Relaxed point defects in InF2Br3Cs2 (P4/mmm)

Each is one defect in a periodic cell, named by the atoms that it adds and removes. Nearby atoms may have rearranged, and its site needn't be the most stable one. Unless it was free, the lattice is the bulk crystal's, which may come from another functional.

One F vacancy (Br18Cs12F11In6, charge +1), loosely relaxed in r2SCAN+rVV10:
47
Lattice="4.2417 -8.4835 0 8.4835 8.4835 0 0 4.2417 13.3364" pbc="T T T"
F 3.787 -1.977 0.01
F 6.302 -0.206 0.004
In 8.444 -0.033 0.001
F 10.637 -0.011 0.004
In 4.195 0.117 0
F 2.041 0.425 0
F 4.475 2.185 0.005
In 8.506 8.223 0.005
Br 4.262 -4.341 2.502
Br 8.467 8.57 2.508
Br 4.198 0.006 2.586
Br 8.51 0.004 2.587
Br 4.227 4.245 2.586
Br 8.527 4.24 2.583
Cs 2.125 -2.123 4.546
Cs 6.36 -2.105 4.531
Cs 6.364 2.118 4.526
Cs 6.369 6.354 4.547
Cs 2.155 2.126 4.598
Cs 10.585 2.115 4.6
Br 8.482 8.489 6.638
Br 4.243 -4.236 6.665
Br 4.249 0.001 6.691
Br 8.485 0.003 6.664
Br 4.248 4.246 6.668
Br 8.48 4.243 6.662
Cs 6.39 -2.115 8.74
Cs 10.576 6.362 8.741
Cs 2.121 2.128 8.789
Cs 6.363 2.133 8.79
Cs 10.609 2.113 8.804
Cs 6.364 6.369 8.812
Br 8.463 -0.004 10.75
Br 8.531 8.481 10.748
Br 4.221 -4.141 10.821
Br 4.261 -0.085 10.827
Br 4.195 4.244 10.755
Br 8.509 4.247 10.75
F 6.329 -0.004 13.333
In 4.22 0.257 13.331
F 8.473 2.121 13.334
F 8.25 6.299 13.328
F 10.684 8.056 13.332
In 8.529 8.367 13.332
In 4.28 8.517 13.332
F 6.424 8.699 13.332
F 8.949 10.459 13.328

One F vacancy (Br18Cs12F11In6, charge -1), loosely relaxed in r2SCAN+rVV10:
47
Lattice="4.2417 -8.4835 0 8.4835 8.4835 0 0 4.2417 13.3364" pbc="T T T"
In 4.231 -4.773 -0.001
F 8.488 -2.12 -0.001
In 8.476 0.062 -0.001
F 10.568 0.167 0.001
F 8.381 2.222 0.005
In 4.254 4.182 -0.001
F 10.572 4.213 0.006
F 6.363 4.35 0.003
In 8.486 4.46 0.003
F 8.47 6.598 0.01
Br 4.271 -0.047 2.601
Br 8.464 0.022 2.613
Br 4.267 4.216 2.612
Br 8.454 4.29 2.614
Br 4.247 -4.256 2.681
Br 8.478 8.509 2.686
Cs 6.38 -2.163 4.521
Cs 2.118 -2.123 4.508
Cs 6.37 2.116 4.523
Cs 6.36 6.399 4.524
Cs 2.136 2.102 4.558
Cs 10.588 2.144 4.551
Br 4.264 -0.012 6.628
Br 4.242 -4.239 6.666
Br 8.485 0.003 6.665
Br 4.271 4.235 6.668
Br 8.46 4.25 6.669
Br 8.465 8.499 6.708
Cs 6.378 -2.142 8.785
Cs 2.125 2.127 8.825
Cs 6.367 2.086 8.81
Cs 10.593 2.163 8.817
Cs 6.357 6.369 8.811
Cs 10.595 6.383 8.775
Br 4.244 -0.026 10.646
Br 4.241 -4.22 10.656
Br 8.504 -0.023 10.722
Br 4.27 4.192 10.721
Br 8.462 4.266 10.722
Br 8.456 8.531 10.732
In 4.256 -3.695 13.335
F 6.405 -0.157 13.335
F 4.256 1.883 13.324
In 4.241 4.025 13.33
F 6.365 4.133 13.329
F 2.154 4.269 13.331
F 4.341 6.263 13.329

One Br vacancy (Br17Cs12F12In6, charge +1), loosely relaxed in r2SCAN+rVV10:
47
Lattice="4.2417 -8.4835 0 8.4835 8.4835 0 0 4.2417 13.3364" pbc="T T T"
In 4.243 -4.265 0.017
F 6.356 -4.255 0.021
F 4.21 -2.135 0.034
F 8.515 -2.108 0.016
In 4.227 -0.009 0.021
F 6.364 -0.001 0.021
In 8.5 0.012 0.019
F 4.214 2.11 0.02
F 8.521 2.139 0.03
In 4.244 4.243 0.01
F 10.606 4.242 0.023
F 6.375 4.26 0.016
In 8.488 4.269 0.028
F 4.241 -6.46 0.125
F 2.023 -0.01 0.122
F 10.705 0.008 0.12
F 8.495 6.463 0.126
Br 4.239 -4.313 2.613
Br 4.175 -0.003 2.614
Br 8.558 0.006 2.608
Br 4.254 4.241 2.607
Br 8.483 4.325 2.621
Cs 6.364 -2.119 4.489
Cs 6.373 2.111 4.517
Cs 2.153 -2.146 4.563
Cs 2.156 2.156 4.57
Cs 10.57 2.155 4.558
Cs 6.331 6.335 4.592
Br 8.467 8.495 6.531
Br 4.258 -0.004 6.633
Br 8.483 0.002 6.627
Br 4.24 -4.24 6.65
Br 4.266 4.236 6.672
Br 8.466 4.25 6.67
Cs 6.409 -2.08 8.696
Cs 2.175 2.068 8.724
Cs 10.558 2.074 8.707
Cs 10.54 6.429 8.717
Cs 6.353 2.132 8.859
Cs 6.37 6.355 8.88
Br 4.237 -4.234 10.459
Br 4.237 -0.12 10.77
Br 8.479 -0.001 10.752
Br 4.139 4.227 10.775
Br 8.597 4.254 10.772
Br 8.485 8.601 10.774
In 4.244 -4.24 12.987

One Br vacancy (Br17Cs12F12In6, charge -1), relaxed in r2SCAN+rVV10:
47
Lattice="4.2417 -8.4835 0 8.4835 8.4835 0 0 4.2417 13.3364" pbc="T T T"
F 4.3 -2.156 0.012
F 6.366 -0.007 0.01
F 8.414 2.162 0.016
F 4.281 -6.332 0.07
F 2.186 -0.021 0.093
F 10.544 0.033 0.105
F 8.466 6.335 0.079
In 8.492 8.489 0.992
Br 4.255 -4.198 2.61
Br 4.303 0.003 2.627
Br 8.408 -0.004 2.621
Br 4.24 4.246 2.594
Br 8.486 4.206 2.621
Cs 2.086 -2.077 4.422
Cs 2.09 2.078 4.427
Cs 10.645 2.072 4.404
Cs 6.402 6.409 4.399
Cs 6.36 2.131 4.537
Cs 6.369 -2.127 4.557
Br 4.215 -4.253 6.513
Br 4.225 0.006 6.634
Br 8.507 0 6.629
Br 4.249 4.245 6.607
Br 8.481 4.251 6.601
Br 8.474 8.485 6.55
Cs 6.363 6.371 8.736
Cs 6.311 -2.184 8.849
Cs 6.375 2.113 8.766
Cs 2.059 2.179 8.821
Cs 10.649 2.187 8.821
Cs 10.654 6.315 8.813
Br 4.234 -4.243 10.627
Br 8.499 -0.01 10.693
Br 4.242 0.055 10.694
Br 4.308 4.238 10.701
Br 8.429 4.255 10.7
Br 8.473 8.437 10.686
In 4.248 -0.045 13.305
F 6.384 0.007 13.312
In 8.487 -0.001 13.305
F 8.447 2.119 13.315
In 4.231 4.22 13.318
In 8.502 4.264 13.312
F 4.297 6.364 13.333
F 6.351 8.491 13.333
In 8.482 8.533 13.305
F 10.603 8.473 13.331

One Cs vacancy (Br18Cs11F12In6, charge -1), relaxed in r2SCAN+rVV10:
47
Lattice="4.2417 -8.4835 0 8.4835 8.4835 0 0 4.2417 13.3364" pbc="T T T"
In -0.001 0.001 0.003
In 4.24 -0.004 0.003
In 8.48 0.001 0.026
In 4.239 4.238 0.019
In 8.483 4.245 0.012
F 8.454 6.361 0.018
Br 4.247 -4.244 2.578
Br 4.26 0.002 2.583
Br 8.461 0.024 2.625
Br 4.216 4.201 2.591
Br 8.503 4.211 2.618
Br 8.506 8.533 2.585
Cs 6.37 6.359 4.514
Cs 6.358 -2.277 4.572
Cs 2.126 -1.969 4.562
Cs 6.238 2.098 4.579
Cs 10.741 2.144 4.575
Br 8.488 4.237 6.649
Br 4.181 -4.179 6.718
Br 4.309 -0.064 6.719
Br 8.483 0.007 6.65
Br 4.307 4.302 6.721
Br 8.426 8.429 6.725
Cs 2.122 2.121 8.531
Cs 6.374 2.12 8.795
Cs 10.597 2.123 8.784
Cs 10.593 6.371 8.837
Cs 6.374 -2.122 8.852
Cs 6.364 6.365 8.853
Br 4.265 -4.293 10.732
Br 4.207 0.042 10.723
Br 8.495 0.024 10.742
Br 4.217 4.198 10.726
Br 8.486 4.232 10.748
Br 8.5 8.532 10.74
F 4.221 -2.12 13.265
In 4.239 0.001 13.335
F 6.363 -0.012 13.283
F 4.266 2.119 13.3
F 8.481 2.123 13.333
F 2.119 4.22 13.311
F 6.367 4.25 13.305
F 10.596 4.241 13.322
F 4.253 6.359 13.276
F 8.481 6.364 13.321
F 6.364 8.477 13.325
F 10.597 8.486 13.323

One In vacancy (Br18Cs12F12In5, charge -3), loosely relaxed in r2SCAN+rVV10:
47
Lattice="4.2417 -8.4835 0 8.4835 8.4835 0 0 4.2417 13.3364" pbc="T T T"
F 8.38 -2.138 -0.001
F 2.316 -0.051 0.01
In 8.473 0.024 0.002
F 10.418 0.074 -0.001
F 8.299 2.166 0.028
F 6.319 4.204 0.015
F 10.61 4.227 0
In 8.48 4.264 0.009
F 8.414 6.212 0.048
Br 4.238 4.237 2.639
Br 4.274 -4.128 2.651
Br 4.383 -0.004 2.671
Br 8.362 -0.013 2.678
Br 8.469 4.13 2.691
Br 8.484 8.495 2.799
Cs 2.067 -2.072 4.449
Cs 2.081 2.049 4.442
Cs 6.422 6.424 4.418
Cs 10.664 2.067 4.457
Cs 6.375 -2.146 4.585
Cs 6.357 2.134 4.567
Br 4.239 -4.248 6.567
Br 4.249 -0.008 6.667
Br 8.481 0.001 6.676
Br 4.245 4.238 6.659
Br 8.478 4.248 6.666
Br 8.489 8.485 6.765
Cs 6.372 2.11 8.768
Cs 6.354 6.383 8.75
Cs 6.305 -2.184 8.918
Cs 2.062 2.174 8.875
Cs 10.648 2.19 8.888
Cs 10.66 6.313 8.877
Br 4.237 -4.252 10.534
Br 4.256 0.113 10.641
Br 8.492 0 10.692
Br 8.354 4.244 10.665
Br 4.365 4.254 10.657
Br 8.455 8.369 10.681
F 4.353 -1.971 13.28
In 4.256 -0.025 13.323
F 6.417 0.056 13.317
F 4.418 2.076 13.304
In 4.26 4.22 13.332
F 6.366 4.235 13.334
F 4.368 6.383 13.333
In 4.247 8.485 13.334

One interstitial F atom (Br18Cs12F13In6, charge -1), loosely relaxed in r2SCAN+rVV10:
49
Lattice="4.2417 -8.4835 0 8.4835 8.4835 0 0 4.2417 13.3364" pbc="T T T"
F 4.092 -6.315 0.024
In 4.241 -4.202 0.037
F 4.481 -2.105 0.04
F 8.448 -2.112 0.018
F 6.339 0.062 0.023
F 10.631 0.053 0.029
F 4.36 2.136 0.003
In 4.245 4.245 0.021
F 6.369 -4.349 0.062
F 2.115 -4.083 0.071
In 0.253 0.037 0.069
In 3.988 0.01 0.06
In 8.484 0.038 0.051
F 8.518 2.185 0.064
In 8.48 4.311 0.064
F 8.271 6.405 0.093
F 2.113 0.933 0.925
Br 4.448 -0.195 2.649
Br 4.315 4.294 2.628
Br 4.183 -4.184 2.65
Br 8.485 -0.019 2.674
Br 8.47 4.249 2.68
Br 8.262 8.317 2.663
Cs 2.151 1.983 4.066
Cs 6.413 -2.205 4.646
Cs 2.105 -2.084 4.598
Cs 6.348 2.105 4.58
Cs 10.607 2.129 4.588
Cs 6.326 6.338 4.682
Br 4.235 -4.238 6.685
Br 4.222 0.047 6.698
Br 4.245 4.222 6.714
Br 8.491 4.251 6.731
Br 8.498 8.551 6.72
Br 8.481 0.046 6.754
Cs 6.345 -2.086 8.826
Cs 10.587 6.435 8.823
Cs 2.114 2.245 8.916
Cs 6.342 2.191 8.87
Cs 10.626 2.192 8.889
Cs 6.39 6.433 8.861
Br 8.449 0.06 10.746
Br 4.179 -4.087 10.773
Br 4.232 0.05 10.764
Br 8.492 4.301 10.764
Br 4.292 4.393 10.76
Br 8.516 8.544 10.785
F 2.122 3.322 12.72
F 6.362 8.485 13.329

One interstitial Br atom (Br19Cs12F12In6, charge +1), loosely relaxed in r2SCAN+rVV10:
49
Lattice="4.2417 -8.4835 0 8.4835 8.4835 0 0 4.2417 13.3364" pbc="T T T"
F 2.062 0.014 0.026
F 10.677 0.007 0.02
F 6.373 4.205 0.013
F 6.336 -4.288 0.054
F 4.197 -2.167 0.06
F 8.517 -2.145 0.073
F 6.367 -0.054 0.115
In 4.234 -0.028 0.051
In 8.503 -0.029 0.056
F 4.245 2.09 0.075
F 8.485 2.094 0.076
In 4.24 4.214 0.051
Br 8.477 7.58 2.363
Br 4.223 -6.939 2.473
Br 4.207 -4.208 2.551
Br 4.121 -0.052 2.648
Br 8.641 0.021 2.65
Br 4.232 4.241 2.646
Br 8.527 4.348 2.557
Cs 6.39 -2.109 4.53
Cs 6.394 2.123 4.473
Cs 6.278 6.323 4.741
Cs 2.193 -2.155 4.753
Cs 2.318 2.171 4.815
Cs 10.406 2.222 4.832
Br 8.458 8.497 6.623
Br 4.274 -4.256 6.673
Br 4.334 -0.019 6.704
Br 8.428 -0.01 6.725
Br 4.294 4.261 6.77
Br 8.414 4.292 6.767
Cs 6.411 -2.111 8.779
Cs 10.55 2.034 8.849
Cs 2.13 2.078 8.768
Cs 6.395 2.158 8.834
Cs 10.584 6.374 8.752
Cs 6.319 6.331 8.92
Br 4.248 -4.266 10.468
Br 4.258 0.038 10.623
Br 8.512 8.386 10.684
Br 8.432 -0.015 10.802
Br 4.193 4.181 10.808
Br 8.534 4.23 10.807
In 4.25 -4.292 12.992
F 4.251 -2.163 12.961
F 8.513 10.557 12.988
In 4.242 -0.029 13.174
In 8.487 8.438 13.268
F 10.62 8.405 13.319

One interstitial Br atom (Br19Cs12F12In6, charge -1), relaxed in r2SCAN+rVV10:
49
Lattice="4.2417 -8.4835 0 8.4835 8.4835 0 0 4.2417 13.3364" pbc="T T T"
F 8.595 2.127 0.045
F 8.562 6.382 0.043
F 2.128 -4.182 0.099
In 8.48 -4.181 0.088
F 4.261 -2.072 0.056
In 8.487 0.014 0.079
F 2.117 0.082 0.111
Cs 2.142 -2.068 2.106
Br 4.551 -4.44 2.539
Br 8.191 8.766 2.536
Br 4.524 0.266 2.552
Br 8.215 4.093 2.55
Br 8.498 -0.001 2.668
Br 4.22 4.313 2.672
Cs 6.095 -2.112 4.716
Cs 6.637 6.464 4.715
Cs 2.134 1.698 4.761
Cs 6.376 2.184 4.786
Cs 10.59 2.628 4.763
Br 2.132 -2.028 5.235
Br 8.514 0.051 6.7
Br 4.224 4.308 6.715
Br 4.46 -4.354 6.926
Br 8.243 8.718 6.942
Br 4.479 0.213 6.971
Br 8.287 4.157 6.963
Cs 10.621 6.4 8.541
Cs 6.413 -2.052 8.797
Cs 2.162 2.094 8.828
Cs 6.323 6.409 8.809
Cs 10.544 2.233 8.931
Cs 6.413 2.18 9.061
Br 4.314 -4.21 10.735
Br 4.189 0.016 10.745
Br 8.511 8.495 10.747
Br 8.534 0.013 10.792
Br 4.153 4.271 10.758
Br 8.512 4.421 10.804
F 4.095 -2.099 13.208
F 6.382 -0.036 13.217
F 6.381 4.324 13.24
In 4.282 -0.004 13.309
F 8.307 2.154 13.325
F 10.578 4.007 13.263
In 4.283 4.34 13.321
In 12.664 4.289 13.298
F 4.266 6.439 13.301
In 8.451 8.463 13.304
F 6.344 8.609 13.294

One interstitial Cs atom (Br18Cs13F12In6, charge +1), loosely relaxed in r2SCAN+rVV10:
49
Lattice="4.2417 -8.4835 0 8.4835 8.4835 0 0 4.2417 13.3364" pbc="T T T"
In 4.247 -4.264 0.002
In 4.304 0.007 0.009
F 6.386 0.188 0.025
F 6.365 4.222 0.036
In 8.475 4.168 0.026
F 8.689 2.08 0.105
F 4.071 2.126 0.245
F 4.297 -6.408 0.26
F 6.358 -4.311 0.306
Br 3.901 -4.004 2.541
Cs 2.083 2.115 2.471
Br 8.26 8.181 2.513
Br 4.423 -0.303 2.565
Br 8.51 -0.08 2.581
Br 8.538 4.291 2.579
Br 4.505 4.415 2.576
Cs 6.407 2.065 4.484
Cs 10.584 2.091 4.533
Cs 6.455 -2.288 4.562
Cs 6.374 6.346 4.626
Cs 2.016 -1.994 4.657
Cs 2.115 2.107 6.636
Br 3.993 -4.083 6.673
Br 4.476 -0.178 6.662
Br 8.476 0.005 6.665
Br 8.503 4.203 6.66
Br 4.476 4.292 6.651
Br 8.253 8.385 6.683
Cs 6.471 -2.264 8.664
Cs 6.36 6.345 8.716
Cs 6.392 2.105 8.807
Cs 10.566 2.139 8.844
Cs 10.509 6.502 8.799
Br 4.092 -3.988 10.742
Br 8.457 4.282 10.734
Br 4.615 -0.298 10.804
Br 8.45 -0.094 10.775
Cs 2.149 2.033 10.845
Br 4.433 4.499 10.793
Br 8.172 8.251 10.786
F 2.133 0.006 13.037
F 4.194 2.114 13.06
F 8.665 10.547 13.087
F 8.275 2.114 13.235
F 10.584 4.012 13.239
In 8.499 0.026 13.323
F 2.123 4.213 13.332
In 8.485 4.219 13.324
In 12.667 4.185 13.295

One interstitial In atom (Br18Cs12F12In7, charge +3), loosely relaxed in r2SCAN+rVV10:
49
Lattice="4.2417 -8.4835 0 8.4835 8.4835 0 0 4.2417 13.3364" pbc="T T T"
F 4.546 -6.384 0.003
F 6.348 -4.534 0.005
F 2.14 0.283 0.002
F 3.94 2.134 -0.001
F 8.293 -2.116 0.132
In 8.484 0.025 0.068
F 6.348 0.139 0.137
F 8.495 2.116 0.072
F 10.616 4.095 0.071
In 8.479 4.206 0.071
F 8.676 6.349 0.116
F 4.234 -2.124 0.152
F 10.625 -0.049 0.154
F 6.336 4.269 0.176
In 2.121 2.119 1.303
Br 4.502 -4.525 2.466
Br 0.337 0.317 2.479
Br 3.965 0.283 2.475
Br 3.902 3.918 2.481
Br 8.483 -0.033 2.644
Br 8.519 4.278 2.642
Cs 2.153 -2.157 4.636
Cs 6.33 -2.067 4.608
Cs 6.404 2.134 4.601
Cs 10.575 2.111 4.613
Cs 6.36 6.359 4.578
Cs 2.117 2.136 5.098
Br 8.487 -0.027 6.645
Br 8.502 4.266 6.629
Br 4.203 -4.189 6.716
Br 4.265 -0.03 6.727
Br 4.274 4.298 6.678
Br 8.448 8.433 6.667
Cs 6.426 2.149 8.649
Cs 6.385 -2.13 8.68
Cs 10.579 2.126 8.696
Cs 6.426 6.345 8.757
Cs 10.509 6.379 8.803
Cs 2.056 2.082 8.858
Br 4.214 -4.19 10.681
Br 4.298 0.037 10.669
Br 8.479 -0.023 10.673
Br 4.249 4.197 10.676
Br 8.488 4.172 10.84
Br 8.4 8.546 10.844
In 4.15 0.053 13.18
In 8.554 0.112 13.183
In 4.339 4.182 13.187
In 8.412 12.607 13.194

One interstitial In atom (Br18Cs12F12In7, charge +1), loosely relaxed in r2SCAN+rVV10:
49
Lattice="4.2417 -8.4835 0 8.4835 8.4835 0 0 4.2417 13.3364" pbc="T T T"
F 2.125 0.107 0.043
F 8.499 2.117 0.024
In 8.485 4.215 0.004
F 4.372 -6.381 0.058
F 6.36 -4.362 0.054
F 4.105 2.135 0.052
In 2.122 2.117 1.641
Br 4.142 -4.121 2.557
Br 4.321 -0.13 2.56
Br 8.497 -0.033 2.591
Br 4.34 4.339 2.566
Br 8.487 4.275 2.592
Br 8.378 8.377 2.566
Cs 6.366 2.11 4.522
Cs 10.605 2.127 4.534
Cs 6.388 -2.15 4.58
Cs 2.102 -2.093 4.593
Cs 6.36 6.359 4.615
Cs 2.121 2.125 5.014
Br 4.193 -4.204 6.73
Br 4.269 -0.025 6.719
Br 8.485 0.011 6.663
Br 8.487 4.239 6.657
Br 4.281 4.254 6.735
Br 8.439 8.477 6.729
Cs 6.381 -2.122 8.734
Cs 6.381 2.136 8.767
Cs 10.583 2.132 8.786
Cs 6.371 6.367 8.784
Cs 10.567 6.365 8.797
Cs 2.114 2.099 8.94
Br 4.245 -4.191 10.733
Br 4.3 -0.055 10.722
Br 8.462 -0.02 10.727
Br 8.476 4.239 10.739
Br 4.233 4.285 10.727
Br 8.439 8.472 10.748
F 4.246 2.118 13.235
In 4.193 0.023 13.278
In 8.529 0.063 13.282
F 8.394 2.146 13.297
In 4.294 4.213 13.282
F 10.594 4.242 13.304
F 6.371 4.338 13.316
In 8.481 4.26 13.334
F 10.598 8.405 13.282
F 6.372 8.463 13.319
F 8.571 10.572 13.281
In 8.437 12.656 13.287

One interstitial In atom (Br18Cs12F12In7, charge +2, atomic moments summing to 0.8 μB), loosely relaxed in r2SCAN+rVV10:
49
Lattice="4.2417 -8.4835 0 8.4835 8.4835 0 0 4.2417 13.3364" pbc="T T T"
F 6.347 -4.483 0.047
F 4.228 -2.123 0.039
F 8.215 -2.092 0.04
F 10.598 -0.133 0.047
In 8.472 0.024 0.024
F 2.137 0.236 0.043
F 6.356 0.194 0.046
F 8.489 2.117 0.036
In 8.489 4.21 0.026
F 8.753 6.327 0.014
F 4.465 -6.396 0.065
F 4.017 2.15 0.063
F 6.363 4.357 0.069
In 2.12 2.119 1.437
Br 4.322 -4.301 2.528
Br 4.153 0.062 2.537
Br 4.144 4.165 2.541
Br 8.575 8.548 2.539
Br 8.495 -0.029 2.608
Br 8.502 4.276 2.605
Cs 2.128 -2.142 4.604
Cs 6.359 -2.095 4.583
Cs 6.39 2.123 4.563
Cs 10.588 2.118 4.576
Cs 6.363 6.356 4.562
Cs 2.121 2.129 5.027
Br 8.493 -0.006 6.649
Br 8.491 4.247 6.64
Br 4.217 -4.215 6.712
Br 4.25 -0.01 6.71
Br 4.261 4.258 6.686
Br 8.464 8.459 6.669
Cs 6.389 -2.122 8.717
Cs 6.406 2.142 8.723
Cs 10.582 2.126 8.748
Cs 6.395 6.353 8.77
Cs 10.536 6.379 8.799
Cs 2.082 2.095 8.876
Br 4.229 -4.183 10.731
Br 4.308 -0.006 10.714
Br 8.474 -0.027 10.727
Br 4.233 4.241 10.721
Br 8.491 4.207 10.786
Br 8.414 8.5 10.787
In 4.162 0.033 13.235
In 8.541 0.113 13.248
In 4.322 4.204 13.245
F 10.608 8.288 13.333
In 8.421 12.608 13.254

F in place of one Cs atom (Br18Cs11F13In6, charge +2), loosely relaxed in r2SCAN+rVV10:
48
Lattice="4.2417 -8.4835 0 8.4835 8.4835 0 0 4.2417 13.3364" pbc="T T T"
F 2.212 -4.256 0.048
F 10.727 -0.054 -0.001
In 4.295 4.174 0.009
In 8.53 4.208 0.033
F 6.352 -4.3 0.095
F 8.451 -2.17 0.147
In 8.509 -0.049 0.051
F 6.321 -0.08 0.22
F 4.286 -2.231 0.269
F 8.53 6.431 0.263
Br 4.194 -4.966 2.473
Br 4.507 4.05 2.546
Br 8.704 0.075 2.608
Br 3.878 0.216 2.554
Br 1.774 1.776 2.595
Br 8.534 4.06 2.601
Cs 6.359 -2.323 3.694
Cs 1.602 -1.796 4.188
Cs 6.365 1.995 4.596
Cs 6.248 6.218 4.657
Cs 10.631 2.026 4.819
Br 4.226 -0.648 6.429
Br 4.115 -3.173 6.55
Br 8.38 -0.152 6.603
Br 4.232 4.149 6.624
F 4.011 -5.166 6.726
Br 8.56 4.257 6.658
Br 8.335 8.282 6.717
Cs 2.045 2.012 8.243
Cs 10.513 2.017 8.717
Cs 6.406 2.076 8.661
Cs 6.578 -2.181 8.897
Cs 6.338 6.303 9.001
Cs 10.331 6.369 9.088
Br 4.284 -4.353 10.361
Br 4.236 0.01 10.582
Br 4.18 3.887 10.694
Br 8.433 0.051 10.787
Br 8.415 4.047 10.832
Br 8.567 8.792 10.828
In 4.259 -4.352 12.888
F 4.283 -2.265 13.078
In 4.287 -0.087 13.12
In 4.235 4.142 13.218
F 4.197 6.251 13.204
F 8.564 6.316 13.231
F 2.064 4.099 13.276
F 6.423 8.431 13.257

F in place of one Cs atom (Br18Cs11F13In6, charge -2), relaxed in r2SCAN+rVV10:
48
Lattice="4.2417 -8.4835 0 8.4835 8.4835 0 0 4.2417 13.3364" pbc="T T T"
F 2.131 -0.002 0.002
In 4.219 4.21 0.046
F 6.347 4.219 0.047
In 8.469 4.233 0.034
F 8.462 -2.147 0.087
In 8.481 -0.018 0.056
F 8.488 6.347 0.103
Br 3.956 -4.128 2.391
Br 4.382 -0.082 2.533
Br 8.482 8.557 2.533
Br 8.513 0.012 2.627
Br 4.265 4.031 2.596
Br 8.587 4.134 2.618
Cs 6.367 6.334 4.445
Cs 2.106 -1.835 4.584
Cs 6.357 2.007 4.581
Cs 6.187 -2.938 4.667
Cs 11.241 2.25 4.764
F 1.269 2.82 5.215
Br 8.476 4.235 6.648
Br 4.42 -0.084 6.689
Br 8.534 -0.057 6.681
Br 4.51 4.358 6.743
Br 8.301 8.191 6.854
Br 3.805 -3.801 7.115
Cs 1.996 2.221 7.811
Cs 6.385 2.126 8.688
Cs 10.539 2.147 8.717
Cs 6.397 -2.131 8.814
Cs 6.322 6.323 9
Cs 10.474 6.512 9.202
Br 4.301 0.114 10.621
Br 4.291 -4.35 10.722
Br 4.14 4.107 10.684
Br 8.453 0.078 10.771
Br 8.461 4.114 10.773
Br 8.302 8.702 10.777
F 10.563 8.398 13.062
F 4.227 -2.125 13.166
In 4.213 -0.006 13.208
F 4.282 2.111 13.195
F 6.376 4.269 13.235
F 4.257 6.337 13.185
F 8.465 6.348 13.241
F 6.342 -0.052 13.325
In 0.008 4.23 13.306
In 4.247 4.218 13.306
F 10.594 4.239 13.274

F in place of one Cs atom (Br18Cs11F13In6, charge +1, atomic moments summing to 0.7 μB), relaxed in r2SCAN+rVV10:
48
Lattice="4.2417 -8.4835 0 8.4835 8.4835 0 0 4.2417 13.3364" pbc="T T T"
In 4.3 -0.058 0.002
In 8.543 -0.036 0.031
In 4.295 4.189 0.014
F 6.424 4.241 0.05
In 8.536 4.239 0.023
F 6.42 -0.02 0.144
F 4.325 -2.233 0.201
F 8.48 -2.163 0.176
F 8.57 6.418 0.246
Br 4.351 -4.845 2.438
Br 0.121 0.727 2.392
Br 4.144 0.052 2.579
Br 8.729 0.09 2.612
Br 4.241 3.916 2.56
Br 8.557 4.08 2.607
Cs 6.468 -2.267 4.004
Cs 1.816 -1.858 4.195
Cs 6.346 2.015 4.526
Cs 6.309 6.222 4.508
Cs 10.665 2.121 4.795
Br 4.284 -0.609 6.581
Br 8.394 -0.173 6.607
Br 4.232 4.207 6.62
Br 8.57 4.302 6.642
Br 4.178 -3.123 6.663
Br 8.397 8.298 6.679
F 4.043 -5.126 6.778
Cs 2.049 2.067 8.322
Cs 6.442 2.098 8.621
Cs 10.548 2.065 8.669
Cs 6.345 6.304 8.913
Cs 6.589 -2.17 9.159
Cs 10.378 6.365 9.209
Br 4.294 -4.44 10.513
Br 4.217 0.147 10.511
Br 8.579 0.14 10.771
Br 4.322 3.924 10.768
Br 8.403 4.04 10.793
Br 8.449 8.711 10.798
F 4.262 -2.144 12.849
In 4.298 -4.262 13.087
In 4.29 -0.036 13.081
F 4.288 6.3 13.137
F 6.379 -0.068 13.221
F 2.147 4.186 13.219
F 10.691 4.181 13.226
F 8.599 6.342 13.232
F 2.199 0.004 13.295

F in place of one Cs atom (Br18Cs11F13In6, charge -1, atomic moments summing to 0.8 μB), relaxed in r2SCAN+rVV10:
48
Lattice="4.2417 -8.4835 0 8.4835 8.4835 0 0 4.2417 13.3364" pbc="T T T"
In 8.486 -0.027 0.03
In 4.233 4.204 0.034
F 6.361 4.223 0.009
In 8.48 4.222 0.015
F 8.473 -2.152 0.077
F 8.496 6.343 0.082
Br 4.112 -4.235 2.489
Br 4.341 -0.054 2.538
Br 8.453 8.603 2.515
Br 8.502 0.007 2.622
Br 4.252 4.065 2.599
Br 8.547 4.138 2.614
Cs 2.064 -1.863 4.459
Cs 6.389 6.321 4.469
Cs 6.325 -2.511 4.557
Cs 6.295 2.015 4.597
Cs 10.871 2.144 4.655
F 5.31 -5.275 5.636
Br 8.498 -0.06 6.642
Br 4.336 -0.175 6.706
Br 4.405 4.315 6.706
Br 8.542 4.258 6.66
Br 8.372 8.319 6.766
Br 3.919 -3.964 6.854
Cs 2.094 2.141 8.238
Cs 6.384 2.106 8.709
Cs 10.536 2.068 8.771
Cs 6.424 -2.128 8.868
Cs 6.349 6.329 8.92
Cs 10.513 6.443 9.083
Br 4.297 -4.382 10.663
Br 4.264 0.093 10.653
Br 4.192 4.109 10.678
Br 8.457 4.131 10.747
Br 8.422 8.627 10.745
Br 8.461 0.049 10.757
F 4.23 -2.143 13.111
F 10.603 4.215 13.231
F 4.262 6.33 13.192
F 10.587 8.41 13.173
F 6.356 -0.05 13.318
In 4.231 -0.022 13.261
F 4.265 2.095 13.251
In 0.008 4.223 13.276
F 2.127 4.23 13.301
In 4.249 4.21 13.296
F 6.377 4.252 13.254
F 8.482 6.338 13.253
